Relaxed structures from a DFT study of one Ti atom on free-standing pristine monolayer 1T-HfS2

They can include metastable forms and reference structures, such as a clean host or a free molecule. Learned potentials proposed many of the starting structures, and made any amorphous part.

A slab (Hf16S32Ti), relaxed in r2SCAN+rVV10:
49
Lattice="14.5334 0 0 -7.2667 12.5863 0 0 0 17" pbc="T T F"
S 0.911 2.629 6.6
S 4.556 2.623 6.62
S 8.166 2.628 6.62
S 11.804 2.631 6.624
S -0.906 5.765 6.647
S 2.725 5.768 6.637
S 6.365 5.755 6.62
S 9.988 5.765 6.646
S -2.723 8.914 6.639
S 0.912 8.915 6.647
S 4.538 8.909 6.599
S 8.197 8.914 6.608
S -4.53 12.044 6.607
S -0.907 12.067 6.645
S 2.716 12.062 6.623
S 6.371 12.055 6.634
Hf -0.906 1.608 8.005
Hf 2.745 1.578 8.018
Hf 9.936 1.606 8.027
Hf 6.363 7.846 8.018
Hf 4.513 10.994 8.003
Hf 6.338 1.57 8.089
Hf -2.731 4.735 8.079
Hf 0.92 4.718 8.084
Hf 4.532 4.725 8.081
Hf 8.168 4.739 8.09
Hf -0.914 7.87 8.075
Hf 2.731 7.857 8.083
Hf 9.973 7.876 8.064
Hf -6.351 11.009 8.062
Hf -2.742 11.023 8.063
Hf 0.893 11.011 8.077
S 4.528 0.529 9.519
S 8.182 0.532 9.51
S 11.767 0.548 9.547
S 0.964 0.578 9.543
S -0.911 3.647 9.511
S 2.727 3.665 9.508
S 6.354 3.673 9.515
S 9.988 3.661 9.511
S -2.73 6.82 9.514
S 0.909 6.817 9.518
S 4.548 6.819 9.507
S 8.164 6.827 9.52
S 6.34 9.89 9.544
S -4.559 9.974 9.526
S -0.913 9.968 9.512
S 2.745 9.978 9.509
Ti 6.377 12.052 10.401

A slab (Hf16S32Ti), relaxed in r2SCAN+rVV10:
49
Lattice="14.5334 0 0 -7.2667 12.5863 0 0 0 17" pbc="T T F"
S 0.987 2.627 6.482
S 11.789 2.624 6.48
S 6.385 11.983 6.482
S 4.603 2.628 6.56
S 8.176 2.626 6.556
S -0.879 5.739 6.559
S 6.385 5.743 6.605
S 2.796 5.758 6.562
S 9.983 5.753 6.557
S -2.701 8.888 6.55
S 0.949 8.888 6.56
S 4.581 8.854 6.556
S 8.193 8.855 6.555
S -4.518 12.04 6.559
S -0.877 12.049 6.561
S 2.763 12.043 6.558
Hf -0.873 1.553 7.733
Hf 2.814 1.579 7.934
Hf 9.977 1.582 7.939
Hf 0.993 4.733 7.934
Hf 11.795 4.731 7.938
Hf 4.577 10.934 7.94
Hf 8.213 10.935 7.94
Hf 6.396 1.544 8.023
Hf -4.501 7.85 8.019
Hf -0.876 7.854 7.993
Hf 2.754 7.853 8.024
Hf -2.685 10.987 7.992
Hf 0.942 10.992 7.988
Hf 4.596 4.71 8.06
Hf 8.199 4.711 8.052
Hf 6.398 7.831 8.052
S 0.954 0.492 9.416
S 4.561 0.509 9.437
S 8.23 0.507 9.437
S 11.837 0.5 9.422
S 2.731 3.634 9.43
S 10.059 3.636 9.431
S -0.878 3.667 9.415
S -2.68 6.785 9.433
S 0.94 6.781 9.437
S -0.869 9.946 9.433
S -4.511 9.958 9.432
S 2.773 9.96 9.436
S 6.397 9.979 9.432
S 6.397 3.645 9.485
S 4.574 6.803 9.487
S 8.224 6.805 9.49
Ti -0.864 1.559 10.52

A slab (Hf16S32Ti), relaxed in r2SCAN+rVV10:
49
Lattice="14.5334 0 0 -7.2667 12.5863 0 0 0 17" pbc="T T F"
S 6.11 12.296 6.416
S 11.254 2.976 6.499
S 2.499 12.146 6.731
S -0.862 5.732 6.945
S 4.612 8.818 6.857
S 0.904 8.88 6.936
S 9.804 5.898 7.043
S 7.946 2.716 7.053
S 2.737 5.645 7.073
S 6.288 5.784 7.141
S -2.748 8.948 7.182
S -1.072 12.079 7.167
S 1.078 2.286 7.325
S 4.42 2.512 7.365
S 8.332 9.055 7.409
Hf 13.176 2.063 7.573
S -4.786 11.925 7.701
Hf 4.45 11.119 7.882
Hf 9.876 1.665 8.235
Hf 11.699 4.847 8.32
Hf 0.918 11.009 8.345
Hf -0.871 7.831 8.424
Hf 2.749 7.88 8.354
Ti -0.002 0.002 8.498
Hf 0.887 4.694 8.524
Hf 6.376 7.895 8.48
Hf 8.134 4.758 8.577
Hf 6.345 1.58 8.658
Hf 4.513 4.707 8.65
Hf -4.437 7.742 8.684
Hf -2.611 10.924 8.769
Hf 2.812 1.468 9.122
S 12.053 0.664 9.301
Hf -5.912 10.529 9.43
S -1.07 3.534 9.595
S 2.843 10.077 9.638
S 6.185 10.3 9.678
S 8.336 0.509 9.836
S 10.011 3.641 9.822
S 0.973 6.804 9.862
S 4.526 6.944 9.931
S -2.541 6.692 9.959
S -0.682 9.871 9.95
S 6.36 3.709 10.067
S 2.65 3.77 10.145
S 8.125 6.855 10.057
S 4.764 0.442 10.273
S -3.991 9.612 10.505
S 1.151 0.294 10.584

A slab (Hf16S32Ti, net moment 2 μB), relaxed in r2SCAN+rVV10:
49
Lattice="14.5334 0 0 -7.2667 12.5863 0 0 0 17" pbc="T T F"
Ti 0.906 0.526 6.827
S 4.604 2.66 7.133
S 11.742 2.66 7.133
S 8.173 8.843 7.133
S 8.173 2.631 7.21
S 0.907 2.796 7.17
S 6.363 5.766 7.21
S 9.983 5.766 7.21
S -4.394 11.976 7.17
S 6.206 11.977 7.17
S -0.904 5.806 7.25
S 2.717 5.806 7.25
S -2.693 8.903 7.25
S 0.906 8.916 7.282
S 4.505 8.904 7.25
S -0.882 12.04 7.25
S 2.695 12.04 7.25
Hf 2.904 1.679 8.619
Hf 13.442 1.679 8.62
Hf 8.173 10.806 8.62
Hf 6.39 1.562 8.653
Hf 9.955 1.562 8.653
Hf 0.906 4.747 8.712
Hf 8.173 4.721 8.68
Hf -2.734 4.757 8.653
Hf 4.546 4.757 8.653
Hf -4.516 7.844 8.653
Hf 6.329 7.844 8.653
Hf -0.902 7.872 8.721
Hf 2.715 7.872 8.721
Hf -2.704 11.001 8.712
Hf 0.906 11.005 8.721
Hf 4.517 11.001 8.712
S 0.906 0.526 9.581
S 8.173 0.548 10.119
S 4.574 0.56 10.114
S 11.771 0.56 10.114
S -0.958 3.685 10.114
S 2.77 3.685 10.114
S 6.357 3.672 10.086
S 9.989 3.672 10.086
S -2.746 6.807 10.119
S 4.559 6.808 10.119
S 8.173 6.818 10.086
S -4.556 9.918 10.114
S 6.369 9.918 10.114
S 0.906 6.82 10.173
S -0.909 9.964 10.173
S 2.722 9.965 10.173
